Relaxed crystal structures

RhGe (Pnma), relaxed in PBEsol:
{"group": "Pnma", "cell": {"a": 5.661, "b": 3.254, "c": 6.439}, "sites": [["Rh", "4c", 0.0051, 0.25, 0.202], ["Ge", "4c", 0.1919, 0.25, 0.563]]}
